Relaxed point defects in Cd2TeSe (P-4m2)

Each is one defect in a periodic cell, named by the atoms that it adds and removes. Nearby atoms may have rearranged, and its site needn't be the most stable one. Unless it was free, the lattice is the bulk crystal's, which may come from another functional.

One interstitial Na atom (Cd32NaSe16Te16), relaxed in r2SCAN+rVV10 with the lattice free:
65
Lattice="-8.9844 -8.9844 0 -8.9844 8.9844 0 26.9531 0 -12.57" pbc="T T T"
Te 13.493 -4.47 -12.56
Te 17.982 -4.494 -12.56
Te 8.997 0.019 -12.56
Te 13.468 0.019 -12.56
Te 17.958 -0.005 -12.56
Te 22.477 -0.005 -12.56
Na 11.233 2.255 -12.56
Te 13.468 4.49 -12.56
Te 17.958 4.514 -12.56
Cd 13.425 -6.73 -10.901
Cd 8.991 -2.236 -10.856
Cd 13.475 -2.236 -10.856
Cd 17.975 -2.239 -10.856
Cd 18.025 2.255 -10.901
Cd 13.475 6.745 -10.856
Cd 8.765 2.255 -10.755
Cd 13.701 2.255 -10.755
Se 11.233 2.255 -9.528
Se 11.233 -6.73 -9.398
Se 6.741 -2.237 -9.416
Se 11.233 -2.243 -9.416
Se 15.725 -2.237 -9.416
Se 11.233 6.752 -9.416
Se 6.602 2.255 -9.332
Se 15.863 2.255 -9.332
Cd 11.233 -4.48 -7.954
Cd 2.248 0.005 -7.954
Cd 11.233 0.03 -8.016
Cd 11.233 4.479 -8.016
Cd 6.78 -4.449 -7.922
Cd 6.701 -0.026 -7.922
Cd 15.765 -0.026 -7.922
Cd 6.701 4.536 -7.922
Te 4.488 -4.51 -6.317
Te 8.993 0.035 -6.317
Te 13.473 0.035 -6.317
Te 8.993 4.474 -6.317
Te 0.029 0.015 -6.232
Te 4.468 0.015 -6.232
Te 0.029 4.495 -6.232
Te 4.468 4.495 -6.232
Cd -0.001 -6.73 -4.595
Cd -0.032 -2.277 -4.627
Cd 4.529 -2.277 -4.627
Cd -4.455 -2.198 -4.627
Cd -4.486 2.255 -4.595
Cd -0.032 6.786 -4.627
Cd 0.024 2.255 -4.534
Cd 4.473 2.255 -4.534
Se 2.248 -2.376 -3.218
Se -6.736 -2.099 -3.218
Se -6.736 2.255 -3.151
Se -2.238 -6.73 -3.133
Se -2.244 -2.237 -3.134
Se -2.249 2.255 -3.133
Se -2.244 6.747 -3.134
Se 2.248 2.255 -3.021
Cd -6.736 -4.261 -1.795
Cd 2.248 -0.213 -1.795
Cd -2.245 -4.487 -1.694
Cd -11.23 0.012 -1.694
Cd -2.242 0.012 -1.694
Cd -2.242 4.497 -1.694
Cd -6.736 0.063 -1.648
Cd -6.736 4.447 -1.648
